Relaxed structures from a DFT study of the etch step (*O)2Si(CH3)2 + HCl(g) → (*O)2SiCl(CH3) + CH4(g) (HCl replacing CH3) on amorphous SiO2 with 4.1 Si-CH3 per nm²

They can include metastable forms, forms that only their symmetry keeps from distorting, and reference structures, such as a clean host or a free molecule. Many lattices were held, and may come from another functional. Learned potentials proposed many of the starting structures, and made any amorphous part.

A slab (6 C, 1 Cl, 25 H, 54 O and 29 Si atoms), relaxed in r2SCAN+rVV10 with the first 34 atoms held:
115
Lattice="12.0481 0 0 -0.1842 12.0409 0 0 0 25" pbc="T T F"
H 6.495 8.504 6
H 1.397 2.37 6.221
H 5.891 4.253 6.189
H 11.44 11.547 6.235
O 0.269 11.591 6.618
O 0.771 2.226 6.933
O 8.161 3.645 7.092
H 10.633 4.226 7.212
Si 6.606 3.958 7.436
Si 6.571 8.685 7.449
Si 0.771 0.764 7.654
O 7.192 10.182 7.744
H 2.94 4.14 7.884
Si 9.444 3.98 8.027
O 5.941 2.668 8.148
O 7.549 7.546 8.092
O 5.076 8.57 8.086
O 2.237 0.405 8.21
O 6.488 5.182 8.481
O 9.145 0.083 8.704
O 11.695 0.874 8.784
O 9.067 5.368 8.81
O 3.884 10.753 8.875
O 9.703 2.679 8.951
Si 7.654 6.183 8.968
Si 7.948 10.878 9.001
Si 3.326 0.06 9.347
Si 10.2 1.178 9.301
Si 4.285 9.267 9.312
O 8.806 9.659 9.647
O 2.968 8.441 9.835
O 6.863 11.426 10.101
O 5.329 9.28 10.562
O 2.308 11.819 10.685
Si 2.995 4.303 9.334
O 2.984 5.898 9.476
O 4.47 1.165 9.659
Si 5.356 2.52 9.666
O 4.365 3.746 9.987
O 1.776 3.623 10.168
O 7.337 6.453 10.531
Si 2.85 7.029 10.591
O 6.516 2.63 10.81
O 10.331 1.083 10.903
Si 9.224 9.491 11.204
O 1.418 6.817 11.332
O 10.703 10.055 11.436
O 11.71 3.266 11.59
O 4.148 7.025 11.579
Si 1.282 3.334 11.687
O 9.049 7.979 11.719
Si 7.101 11.456 11.712
O 9.019 3.141 11.827
Si 10.44 2.327 11.94
Si 4.981 8.396 11.914
Si 7.57 2.41 12.026
Si 7.71 7.093 11.965
Si 2.029 0.318 12.133
O 7.916 0.842 12.066
O 8.202 10.358 12.094
O 1.98 1.953 12.217
O 0.34 11.86 12.361
O 6.425 7.958 12.513
O 1.661 4.594 12.677
O 5.877 11.216 12.739
Si 1.172 6.153 12.798
O 3.966 9.243 12.845
Si 11.455 10.615 12.752
O 8.08 6.004 13.082
O 0.327 9.359 13.194
O 2.798 11.662 13.248
O 10.735 1.768 13.416
O 11.718 6.192 13.434
O 7.044 2.735 13.533
O 1.95 7.2 13.792
Si 3.385 10.304 13.931
O 10.408 11.194 13.865
H 10.406 4.308 14.186
H 8.92 3.448 14.302
Si 1.164 8.551 14.321
Si 5.992 11.191 14.403
Si 10.302 0.65 14.512
Si 8.573 5.839 14.635
H 7.09 9.077 14.736
H 8.314 10.342 14.688
O 8.736 0.967 14.829
C 9.482 4.242 14.765
O 6.187 0.678 14.915
Si 7.33 1.811 14.887
O 2.267 9.58 14.861
O 4.568 10.649 14.946
Si 11.355 6.626 15.001
O 9.752 6.952 15.028
C 7.315 10.101 15.045
O 0.066 8.03 15.384
H 6.321 5.423 15.506
H 6.741 7.132 15.616
C 7.129 6.118 15.746
H 0.308 0.697 15.846
H 9.734 3.965 15.788
H 11.927 4.357 15.911
C 11.287 0.804 16.052
H 7.31 10.136 16.138
C -0.042 5.398 16.22
H 1.017 5.628 16.373
H 11.126 1.77 16.538
C 7.117 2.744 16.454
H 6.094 3.127 16.506
H 9.484 8.156 16.52
H 7.801 3.568 16.632
H 11.005 0.017 16.757
H 7.391 5.999 16.801
H 11.511 5.518 17.189
H 7.23 2.022 17.268
Cl 9.43 8.697 17.697

A slab (6 C, 1 Cl, 25 H, 54 O and 29 Si atoms), relaxed in r2SCAN+rVV10 with the first 34 atoms held:
115
Lattice="12.0481 0 0 -0.1842 12.0409 0 0 0 25" pbc="T T F"
H 6.495 8.504 6
H 1.397 2.37 6.221
H 5.891 4.253 6.189
H 11.44 11.547 6.235
O 0.269 11.591 6.618
O 0.771 2.226 6.933
O 8.161 3.645 7.092
H 10.633 4.226 7.212
Si 6.606 3.958 7.436
Si 6.571 8.685 7.449
Si 0.771 0.764 7.654
O 7.192 10.182 7.744
H 2.94 4.14 7.884
Si 9.444 3.98 8.027
O 5.941 2.668 8.148
O 7.549 7.546 8.092
O 5.076 8.57 8.086
O 2.237 0.405 8.21
O 6.488 5.182 8.481
O 9.145 0.083 8.704
O 11.695 0.874 8.784
O 9.067 5.368 8.81
O 3.884 10.753 8.875
O 9.703 2.679 8.951
Si 7.654 6.183 8.968
Si 7.948 10.878 9.001
Si 3.326 0.06 9.347
Si 10.2 1.178 9.301
Si 4.285 9.267 9.312
O 8.806 9.659 9.647
O 2.968 8.441 9.835
O 6.863 11.426 10.101
O 5.329 9.28 10.562
O 2.308 11.819 10.685
Si 2.999 4.303 9.333
O 2.99 5.898 9.477
O 4.47 1.164 9.66
Si 5.359 2.519 9.67
O 4.368 3.747 9.987
O 1.779 3.62 10.159
O 7.324 6.455 10.527
Si 2.848 7.029 10.591
O 6.512 2.629 10.822
O 10.324 1.082 10.902
Si 9.222 9.492 11.205
O 1.415 6.817 11.327
O 10.704 10.042 11.44
O 11.708 3.266 11.568
O 4.143 7.03 11.584
Si 1.278 3.333 11.677
O 9.037 7.979 11.721
Si 7.1 11.461 11.713
O 9.017 3.145 11.802
Si 10.437 2.336 11.932
Si 4.973 8.403 11.917
Si 7.573 2.422 12.039
Si 7.695 7.099 11.953
Si 2.019 0.316 12.129
O 7.902 0.847 12.088
O 8.205 10.364 12.094
O 1.974 1.951 12.208
O 0.33 11.859 12.351
O 6.417 7.959 12.518
O 1.66 4.591 12.666
O 5.873 11.198 12.731
Si 1.16 6.146 12.789
Si 11.453 10.612 12.753
O 3.963 9.245 12.857
O 8.049 5.99 13.065
O 0.332 9.364 13.199
O 2.778 11.656 13.252
O 10.74 1.768 13.401
O 11.703 6.185 13.409
O 7.072 2.767 13.548
O 1.938 7.188 13.79
Si 3.372 10.304 13.941
O 10.407 11.194 13.867
Si 1.152 8.537 14.323
Si 5.988 11.202 14.393
Si 10.324 0.658 14.508
Si 8.52 5.887 14.611
H 7.07 9.075 14.74
H 8.302 10.332 14.709
Cl 9.47 4.077 14.829
O 6.219 0.692 14.874
O 8.768 0.981 14.866
Si 7.364 1.836 14.895
O 2.264 9.562 14.871
O 4.556 10.679 14.946
H 2.028 2.53 14.964
Si 11.33 6.6 14.977
O 9.725 6.917 14.986
H 3.709 1.96 15.076
C 7.298 10.096 15.054
H 3.336 3.699 15.216
C 2.991 2.691 15.45
O 0.04 8.009 15.369
H 6.304 5.347 15.456
H 6.649 7.074 15.595
H 0.03 4.364 15.748
C 7.075 6.074 15.721
H 0.374 0.657 15.772
C 11.367 0.823 16.011
H 7.276 10.131 16.148
C -0.079 5.356 16.187
H 11.271 1.818 16.453
H 2.88 2.577 16.529
C 7.065 2.69 16.499
H 6.06 3.122 16.49
H 0.903 5.69 16.534
H 11.079 0.086 16.766
H 7.779 3.455 16.79
H 7.339 5.944 16.772
H 11.319 5.267 17.061
H 7.064 1.908 17.265

A slab (6 C, 1 Cl, 25 H, 54 O and 29 Si atoms), relaxed in r2SCAN+rVV10 with the first 34 atoms held:
115
Lattice="12.0481 0 0 -0.1842 12.0409 0 0 0 25" pbc="T T F"
H 6.495 8.504 6
H 1.397 2.37 6.221
H 5.891 4.253 6.189
H 11.44 11.547 6.235
O 0.269 11.591 6.618
O 0.771 2.226 6.933
O 8.161 3.645 7.092
H 10.633 4.226 7.212
Si 6.606 3.958 7.436
Si 6.571 8.685 7.449
Si 0.771 0.764 7.654
O 7.192 10.182 7.744
H 2.94 4.14 7.884
Si 9.444 3.98 8.027
O 5.941 2.668 8.148
O 7.549 7.546 8.092
O 5.076 8.57 8.086
O 2.237 0.405 8.21
O 6.488 5.182 8.481
O 9.145 0.083 8.704
O 11.695 0.874 8.784
O 9.067 5.368 8.81
O 3.884 10.753 8.875
O 9.703 2.679 8.951
Si 7.654 6.183 8.968
Si 7.948 10.878 9.001
Si 3.326 0.06 9.347
Si 10.2 1.178 9.301
Si 4.285 9.267 9.312
O 8.806 9.659 9.647
O 2.968 8.441 9.835
O 6.863 11.426 10.101
O 5.329 9.28 10.562
O 2.308 11.819 10.685
Si 2.997 4.303 9.335
O 2.984 5.898 9.479
O 4.47 1.165 9.659
Si 5.357 2.519 9.667
O 4.368 3.747 9.987
O 1.779 3.622 10.168
O 7.331 6.454 10.528
Si 2.849 7.03 10.593
O 6.517 2.624 10.812
O 10.334 1.085 10.902
Si 9.221 9.49 11.205
O 1.418 6.818 11.336
O 10.699 10.055 11.439
O 11.71 3.271 11.587
O 4.147 7.026 11.582
Si 1.282 3.336 11.687
O 9.047 7.977 11.716
Si 7.101 11.456 11.712
O 9.02 3.142 11.823
Si 10.442 2.33 11.937
Si 4.981 8.397 11.916
Si 7.573 2.407 12.025
Si 7.707 7.092 11.961
Si 2.027 0.318 12.133
O 7.924 0.839 12.066
O 8.197 10.353 12.096
O 1.977 1.953 12.218
O 0.339 11.858 12.36
O 6.424 7.957 12.513
O 1.662 4.595 12.677
O 5.876 11.225 12.74
Si 1.172 6.154 12.802
O 3.969 9.246 12.848
Si 11.452 10.614 12.754
O 8.077 5.996 13.069
O 0.323 9.358 13.197
O 2.796 11.664 13.248
O 10.737 1.773 13.413
O 11.72 6.19 13.442
O 7.049 2.733 13.532
O 1.95 7.201 13.796
Si 3.384 10.307 13.933
O 10.407 11.198 13.867
H 10.399 4.32 14.181
H 8.914 3.459 14.298
Si 1.162 8.551 14.324
Si 5.992 11.197 14.404
Si 10.313 0.657 14.513
Si 8.564 5.846 14.624
H 7.119 9.089 14.686
H 8.319 10.375 14.732
O 8.75 0.979 14.843
C 9.476 4.252 14.762
O 6.198 0.681 14.921
Si 7.339 1.816 14.892
O 2.265 9.583 14.862
O 4.566 10.657 14.947
Si 11.342 6.633 15.003
O 9.739 6.968 15.006
C 7.313 10.103 15.045
O 0.064 8.032 15.387
H 6.297 5.456 15.453
H 6.737 7.158 15.584
C 7.109 6.138 15.717
H 0.339 0.691 15.813
H 9.73 3.972 15.783
H 11.976 4.375 15.875
C 11.323 0.812 16.038
H 7.27 10.094 16.138
C 11.945 5.4 16.244
H 11.183 1.787 16.513
C 7.113 2.759 16.453
H 6.101 3.174 16.476
H 0.911 5.69 16.532
H 9.439 8.127 16.506
H 7.817 3.561 16.649
H 11.047 0.039 16.76
H 7.344 6.01 16.777
H 11.334 5.425 17.151
H 7.181 2.034 17.27
Cl 9.367 8.615 17.706

A slab (6 C, 1 Cl, 25 H, 54 O and 29 Si atoms), relaxed in r2SCAN+rVV10 with the first 34 atoms held:
115
Lattice="12.0481 0 0 -0.1842 12.0409 0 0 0 25" pbc="T T F"
H 6.495 8.504 6
H 1.397 2.37 6.221
H 5.891 4.253 6.189
H 11.44 11.547 6.235
O 0.269 11.591 6.618
O 0.771 2.226 6.933
O 8.161 3.645 7.092
H 10.633 4.226 7.212
Si 6.606 3.958 7.436
Si 6.571 8.685 7.449
Si 0.771 0.764 7.654
O 7.192 10.182 7.744
H 2.94 4.14 7.884
Si 9.444 3.98 8.027
O 5.941 2.668 8.148
O 7.549 7.546 8.092
O 5.076 8.57 8.086
O 2.237 0.405 8.21
O 6.488 5.182 8.481
O 9.145 0.083 8.704
O 11.695 0.874 8.784
O 9.067 5.368 8.81
O 3.884 10.753 8.875
O 9.703 2.679 8.951
Si 7.654 6.183 8.968
Si 7.948 10.878 9.001
Si 3.326 0.06 9.347
Si 10.2 1.178 9.301
Si 4.285 9.267 9.312
O 8.806 9.659 9.647
O 2.968 8.441 9.835
O 6.863 11.426 10.101
O 5.329 9.28 10.562
O 2.308 11.819 10.685
Si 2.997 4.303 9.334
O 2.982 5.898 9.478
O 4.469 1.165 9.659
Si 5.357 2.519 9.667
O 4.368 3.748 9.987
O 1.78 3.621 10.168
O 7.334 6.452 10.53
Si 2.847 7.03 10.593
O 6.518 2.625 10.81
O 10.336 1.086 10.903
Si 9.22 9.491 11.205
O 1.417 6.818 11.336
O 10.699 10.056 11.44
O 11.711 3.272 11.588
O 4.145 7.026 11.581
Si 1.283 3.335 11.687
O 9.047 7.978 11.717
Si 7.1 11.458 11.712
O 9.02 3.142 11.827
Si 10.443 2.331 11.939
Si 4.98 8.396 11.914
Si 7.573 2.407 12.025
Si 7.709 7.092 11.962
Si 2.028 0.317 12.133
O 7.926 0.84 12.063
O 8.194 10.353 12.096
O 1.977 1.952 12.218
O 0.341 11.854 12.364
O 6.423 7.955 12.512
O 1.665 4.594 12.677
O 5.872 11.232 12.737
Si 1.174 6.153 12.803
O 3.969 9.245 12.848
Si 11.452 10.613 12.756
O 8.079 6 13.075
O 0.317 9.354 13.203
O 2.8 11.664 13.246
O 10.741 1.774 13.416
O 11.724 6.186 13.449
O 7.042 2.73 13.53
O 1.954 7.203 13.793
Si 3.386 10.307 13.932
O 10.405 11.199 13.866
H 10.396 4.317 14.194
H 8.903 3.47 14.295
Si 1.164 8.55 14.325
Si 5.992 11.194 14.4
Si 10.309 0.657 14.513
Si 8.567 5.854 14.631
H 7.123 9.087 14.618
H 8.318 10.373 14.718
O 8.747 0.984 14.839
C 9.469 4.254 14.768
O 6.2 0.675 14.927
Si 7.335 1.817 14.891
O 2.265 9.584 14.86
O 4.568 10.655 14.946
Si 11.348 6.63 15.01
O 9.746 6.971 15.012
C 7.313 10.087 15.016
O 0.073 8.026 15.395
H 6.299 5.478 15.473
H 6.748 7.18 15.578
C 7.115 6.16 15.725
H 0.318 0.667 15.847
H 9.714 3.965 15.79
H 11.971 4.37 15.882
C 11.3 0.797 16.051
H 7.262 10.036 16.107
C 11.943 5.395 16.251
C 7.101 2.764 16.447
H 11.158 1.768 16.532
H 6.07 3.127 16.484
H 0.91 5.682 16.54
H 9.449 8.133 16.52
H 7.767 3.605 16.616
H 11.002 0.02 16.761
H 7.353 6.046 16.786
H 11.331 5.423 17.157
H 7.223 2.056 17.273
Cl 9.372 8.633 17.715

A slab (6 C, 1 Cl, 25 H, 54 O and 29 Si atoms), relaxed in r2SCAN+rVV10 with the first 34 atoms held:
115
Lattice="12.0481 0 0 -0.1842 12.0409 0 0 0 25" pbc="T T F"
H 6.495 8.504 6
H 1.397 2.37 6.221
H 5.891 4.253 6.189
H 11.44 11.547 6.235
O 0.269 11.591 6.618
O 0.771 2.226 6.933
O 8.161 3.645 7.092
H 10.633 4.226 7.212
Si 6.606 3.958 7.436
Si 6.571 8.685 7.449
Si 0.771 0.764 7.654
O 7.192 10.182 7.744
H 2.94 4.14 7.884
Si 9.444 3.98 8.027
O 5.941 2.668 8.148
O 7.549 7.546 8.092
O 5.076 8.57 8.086
O 2.237 0.405 8.21
O 6.488 5.182 8.481
O 9.145 0.083 8.704
O 11.695 0.874 8.784
O 9.067 5.368 8.81
O 3.884 10.753 8.875
O 9.703 2.679 8.951
Si 7.654 6.183 8.968
Si 7.948 10.878 9.001
Si 3.326 0.06 9.347
Si 10.2 1.178 9.301
Si 4.285 9.267 9.312
O 8.806 9.659 9.647
O 2.968 8.441 9.835
O 6.863 11.426 10.101
O 5.329 9.28 10.562
O 2.308 11.819 10.685
Si 2.998 4.305 9.335
O 2.984 5.899 9.479
O 4.468 1.165 9.659
Si 5.356 2.519 9.666
O 4.368 3.748 9.987
O 1.781 3.624 10.169
O 7.331 6.454 10.528
Si 2.849 7.03 10.595
O 6.515 2.619 10.81
O 10.335 1.088 10.902
Si 9.225 9.486 11.204
O 1.42 6.82 11.34
O 10.702 10.055 11.44
O 11.709 3.278 11.581
O 4.149 7.026 11.583
Si 1.282 3.34 11.687
O 9.05 7.974 11.712
Si 7.106 11.454 11.712
O 9.014 3.146 11.816
Si 10.439 2.341 11.928
Si 4.984 8.396 11.915
Si 7.571 2.406 12.024
Si 7.711 7.088 11.963
Si 2.029 0.319 12.133
O 7.927 0.837 12.07
O 8.203 10.353 12.095
O 1.973 1.954 12.218
O 0.342 11.857 12.37
O 6.428 7.959 12.512
O 1.66 4.597 12.681
O 5.883 11.216 12.742
Si 1.171 6.159 12.809
O 3.969 9.245 12.846
Si 11.452 10.613 12.756
O 8.076 5.993 13.071
O 0.317 9.359 13.209
O 2.804 11.666 13.247
O 10.731 1.783 13.405
O 7.046 2.728 13.53
O 11.724 6.202 13.45
O 1.957 7.207 13.797
Si 3.388 10.306 13.931
O 10.4 11.205 13.863
H 10.392 4.313 14.214
H 8.902 3.46 14.308
Si 1.163 8.551 14.331
Si 6 11.186 14.404
Si 10.309 0.666 14.497
Si 8.567 5.857 14.632
H 7.136 9.08 14.696
H 8.329 10.368 14.722
C 9.46 4.25 14.78
O 6.209 0.669 14.922
O 8.757 0.997 14.87
Si 7.333 1.822 14.894
O 2.266 9.589 14.862
O 4.573 10.649 14.946
Si 11.328 6.644 15.014
O 9.737 6.966 15.003
C 7.327 10.097 15.047
H 6.282 5.473 15.436
O 0.073 8.033 15.402
H 6.735 7.17 15.58
C 7.097 6.147 15.711
H 0.339 0.547 15.805
H 9.698 3.972 15.808
H -0.008 4.391 15.813
C 11.352 0.842 16.003
H 7.289 10.095 16.141
C 11.948 5.393 16.233
H 11.368 1.887 16.33
C 7.062 2.776 16.439
H 6.039 3.163 16.429
H 7.741 3.599 16.636
H 0.89 5.713 16.569
H 10.983 0.209 16.817
H 7.324 6.007 16.771
H 11.308 5.33 17.117
H 7.131 2.073 17.275
H 10.31 2.103 18.125
Cl 9.949 3.07 18.883

A slab (6 C, 1 Cl, 25 H, 54 O and 29 Si atoms), relaxed in r2SCAN+rVV10 with the first 34 atoms held:
115
Lattice="12.0481 0 0 -0.1842 12.0409 0 0 0 25" pbc="T T F"
H 6.495 8.504 6
H 1.397 2.37 6.221
H 5.891 4.253 6.189
H 11.44 11.547 6.235
O 0.269 11.591 6.618
O 0.771 2.226 6.933
O 8.161 3.645 7.092
H 10.633 4.226 7.212
Si 6.606 3.958 7.436
Si 6.571 8.685 7.449
Si 0.771 0.764 7.654
O 7.192 10.182 7.744
H 2.94 4.14 7.884
Si 9.444 3.98 8.027
O 5.941 2.668 8.148
O 7.549 7.546 8.092
O 5.076 8.57 8.086
O 2.237 0.405 8.21
O 6.488 5.182 8.481
O 9.145 0.083 8.704
O 11.695 0.874 8.784
O 9.067 5.368 8.81
O 3.884 10.753 8.875
O 9.703 2.679 8.951
Si 7.654 6.183 8.968
Si 7.948 10.878 9.001
Si 3.326 0.06 9.347
Si 10.2 1.178 9.301
Si 4.285 9.267 9.312
O 8.806 9.659 9.647
O 2.968 8.441 9.835
O 6.863 11.426 10.101
O 5.329 9.28 10.562
O 2.308 11.819 10.685
Si 2.998 4.305 9.335
O 2.984 5.9 9.48
O 4.468 1.165 9.658
Si 5.356 2.519 9.667
O 4.369 3.748 9.987
O 1.782 3.625 10.171
O 7.33 6.455 10.527
Si 2.849 7.031 10.596
O 6.513 2.616 10.816
O 10.333 1.087 10.902
Si 9.224 9.485 11.203
O 1.42 6.82 11.342
O 10.703 10.052 11.436
O 11.708 3.278 11.579
O 4.148 7.027 11.583
Si 1.28 3.342 11.688
O 9.048 7.972 11.713
Si 7.106 11.452 11.712
O 9.013 3.146 11.814
Si 10.437 2.341 11.926
Si 4.983 8.397 11.916
Si 7.571 2.404 12.027
Si 7.708 7.087 11.963
Si 2.028 0.321 12.132
O 7.927 0.836 12.073
O 8.203 10.351 12.095
O 1.973 1.956 12.219
O 0.339 11.861 12.363
O 6.426 7.959 12.513
O 1.656 4.598 12.682
Si 11.455 10.614 12.749
O 5.885 11.213 12.743
Si 1.169 6.16 12.811
O 3.968 9.247 12.847
O 8.071 5.988 13.069
O 0.328 9.363 13.196
O 2.8 11.668 13.248
O 10.729 1.783 13.402
O 11.72 6.206 13.449
O 7.054 2.723 13.537
O 1.953 7.207 13.801
Si 3.387 10.308 13.931
O 10.403 11.201 13.859
H 10.397 4.317 14.207
H 8.914 3.453 14.315
Si 1.162 8.555 14.327
Si 6.002 11.182 14.405
Si 10.32 0.663 14.495
Si 8.565 5.852 14.629
H 7.131 9.07 14.7
H 8.328 10.354 14.727
C 9.469 4.25 14.779
O 6.22 0.664 14.925
O 8.771 0.99 14.882
Si 7.344 1.815 14.9
O 2.266 9.59 14.863
O 4.572 10.652 14.946
Si 11.32 6.656 15.009
O 9.727 6.97 14.996
C 7.324 10.086 15.049
H 6.281 5.461 15.431
O 0.06 8.049 15.392
H 6.736 7.156 15.595
H 0.384 0.588 15.734
C 7.098 6.131 15.712
H 9.715 3.98 15.806
H -0.041 4.405 15.847
C 11.395 0.839 15.979
H 7.285 10.086 16.143
C 11.941 5.42 16.24
H 11.387 1.872 16.338
C 7.078 2.765 16.448
H 6.072 3.194 16.427
H 0.896 5.729 16.55
H 7.786 3.558 16.666
H 11.082 0.169 16.785
H 7.325 5.977 16.77
H 11.317 5.393 17.138
H 7.104 2.05 17.276
H 10.254 2 18.141
Cl 10.002 3.025 18.867

A slab (5 C, 1 Cl, 21 H, 54 O and 29 Si atoms), relaxed in r2SCAN+rVV10 with the first 34 atoms held:
110
Lattice="12.0481 0 0 -0.1842 12.0409 0 0 0 25" pbc="T T F"
H 6.495 8.504 6
H 1.397 2.37 6.221
H 5.891 4.253 6.189
H 11.44 11.547 6.235
O 0.269 11.591 6.618
O 0.771 2.226 6.933
O 8.161 3.645 7.092
H 10.633 4.226 7.212
Si 6.606 3.958 7.436
Si 6.571 8.685 7.449
Si 0.771 0.764 7.654
O 7.192 10.182 7.744
H 2.94 4.14 7.884
Si 9.444 3.98 8.027
O 5.941 2.668 8.148
O 7.549 7.546 8.092
O 5.076 8.57 8.086
O 2.237 0.405 8.21
O 6.488 5.182 8.481
O 9.145 0.083 8.704
O 11.695 0.874 8.784
O 9.067 5.368 8.81
O 3.884 10.753 8.875
O 9.703 2.679 8.951
Si 7.654 6.183 8.968
Si 7.948 10.878 9.001
Si 3.326 0.06 9.347
Si 10.2 1.178 9.301
Si 4.285 9.267 9.312
O 8.806 9.659 9.647
O 2.968 8.441 9.835
O 6.863 11.426 10.101
O 5.329 9.28 10.562
O 2.308 11.819 10.685
Si 2.998 4.302 9.334
O 2.984 5.897 9.479
O 4.47 1.165 9.659
Si 5.359 2.52 9.67
O 4.369 3.749 9.986
O 1.782 3.616 10.164
O 7.324 6.455 10.527
Si 2.845 7.029 10.593
O 6.512 2.629 10.821
O 10.325 1.083 10.902
Si 9.222 9.492 11.205
O 1.414 6.818 11.333
O 10.704 10.041 11.44
O 11.71 3.264 11.572
O 4.143 7.029 11.583
Si 1.28 3.331 11.681
O 9.036 7.979 11.722
Si 7.1 11.462 11.712
O 9.018 3.147 11.799
Si 10.436 2.336 11.931
Si 4.972 8.403 11.917
Si 7.573 2.423 12.037
Si 7.693 7.101 11.953
Si 2.02 0.316 12.131
O 7.903 0.848 12.087
O 8.206 10.366 12.094
O 1.976 1.95 12.218
O 0.329 11.86 12.349
O 6.416 7.962 12.518
O 1.662 4.591 12.669
O 5.873 11.198 12.73
Si 1.161 6.145 12.795
Si 11.453 10.613 12.752
O 3.96 9.245 12.855
O 8.044 5.993 13.068
O 0.335 9.365 13.197
O 2.777 11.655 13.253
O 10.732 1.768 13.402
O 11.706 6.179 13.423
O 7.073 2.77 13.546
O 1.939 7.19 13.794
Si 3.373 10.303 13.941
O 10.407 11.194 13.866
Si 1.153 8.54 14.324
Si 5.986 11.205 14.392
Si 10.315 0.656 14.505
Si 8.518 5.895 14.613
H 7.077 9.084 14.742
H 8.304 10.345 14.705
Cl 9.468 4.085 14.83
O 6.209 0.697 14.87
O 8.758 0.977 14.861
Si 7.357 1.836 14.891
O 2.264 9.563 14.873
O 4.559 10.673 14.945
Si 11.326 6.607 14.986
O 9.722 6.928 14.983
C 7.301 10.107 15.054
H 6.291 5.386 15.449
O 0.039 8.016 15.37
H 6.677 7.1 15.635
C 7.08 6.087 15.73
H 0.359 0.709 15.771
H 0.024 4.383 15.793
C 11.346 0.825 16.015
H 7.283 10.145 16.147
C 11.945 5.378 16.221
H 11.208 1.804 16.48
C 7.066 2.692 16.497
H 6.084 3.172 16.48
H 0.864 5.725 16.594
H 11.09 0.059 16.751
H 7.811 3.421 16.803
H 7.343 5.922 16.777
H 11.269 5.29 17.076
H 7.019 1.904 17.256

A slab (5 C, 1 Cl, 21 H, 54 O and 29 Si atoms), relaxed in r2SCAN+rVV10 with the first 34 atoms held:
110
Lattice="12.0481 0 0 -0.1842 12.0409 0 0 0 25" pbc="T T F"
H 6.495 8.504 6
H 1.397 2.37 6.221
H 5.891 4.253 6.189
H 11.44 11.547 6.235
O 0.269 11.591 6.618
O 0.771 2.226 6.933
O 8.161 3.645 7.092
H 10.633 4.226 7.212
Si 6.606 3.958 7.436
Si 6.571 8.685 7.449
Si 0.771 0.764 7.654
O 7.192 10.182 7.744
H 2.94 4.14 7.884
Si 9.444 3.98 8.027
O 5.941 2.668 8.148
O 7.549 7.546 8.092
O 5.076 8.57 8.086
O 2.237 0.405 8.21
O 6.488 5.182 8.481
O 9.145 0.083 8.704
O 11.695 0.874 8.784
O 9.067 5.368 8.81
O 3.884 10.753 8.875
O 9.703 2.679 8.951
Si 7.654 6.183 8.968
Si 7.948 10.878 9.001
Si 3.326 0.06 9.347
Si 10.2 1.178 9.301
Si 4.285 9.267 9.312
O 8.806 9.659 9.647
O 2.968 8.441 9.835
O 6.863 11.426 10.101
O 5.329 9.28 10.562
O 2.308 11.819 10.685
Si 2.998 4.302 9.334
O 2.985 5.897 9.478
O 4.47 1.165 9.659
Si 5.359 2.52 9.67
O 4.369 3.749 9.986
O 1.782 3.616 10.163
O 7.324 6.455 10.527
Si 2.846 7.029 10.592
O 6.513 2.63 10.82
O 10.325 1.082 10.902
Si 9.221 9.492 11.205
O 1.415 6.817 11.331
O 10.704 10.041 11.44
O 11.71 3.265 11.571
O 4.144 7.029 11.583
Si 1.28 3.331 11.681
O 9.036 7.979 11.722
Si 7.1 11.461 11.712
O 9.018 3.146 11.801
Si 10.436 2.336 11.932
Si 4.972 8.402 11.916
Si 7.573 2.423 12.037
Si 7.693 7.101 11.953
Si 2.02 0.316 12.131
O 7.901 0.848 12.087
O 8.206 10.366 12.094
O 1.976 1.95 12.218
O 0.33 11.859 12.349
O 6.416 7.961 12.518
O 1.662 4.59 12.669
O 5.873 11.196 12.729
Si 1.162 6.145 12.794
Si 11.453 10.612 12.752
O 3.96 9.244 12.855
O 8.045 5.992 13.067
O 0.333 9.364 13.198
O 2.777 11.654 13.254
O 10.734 1.768 13.402
O 11.706 6.18 13.419
O 7.071 2.769 13.546
O 1.939 7.189 13.793
Si 3.373 10.302 13.94
O 10.407 11.193 13.866
Si 1.153 8.539 14.324
Si 5.987 11.204 14.392
Si 10.315 0.656 14.505
Si 8.519 5.893 14.612
H 7.079 9.083 14.743
H 8.304 10.345 14.705
Cl 9.467 4.082 14.83
O 6.209 0.696 14.869
O 8.758 0.976 14.86
Si 7.357 1.835 14.891
O 2.264 9.562 14.873
O 4.56 10.67 14.945
Si 11.327 6.605 14.983
O 9.723 6.925 14.983
C 7.302 10.107 15.054
H 6.288 5.388 15.448
O 0.039 8.013 15.37
H 6.682 7.1 15.635
C 7.08 6.086 15.73
H 0.358 0.71 15.779
H 0.026 4.379 15.779
C 11.345 0.826 16.016
H 7.284 10.146 16.147
C 11.949 5.372 16.211
H 11.202 1.805 16.481
C 7.065 2.691 16.496
H 6.085 3.176 16.475
H 0.87 5.716 16.582
H 11.083 0.06 16.752
H 7.812 3.416 16.805
H 7.343 5.92 16.776
H 11.277 5.28 17.068
H 7.011 1.903 17.254
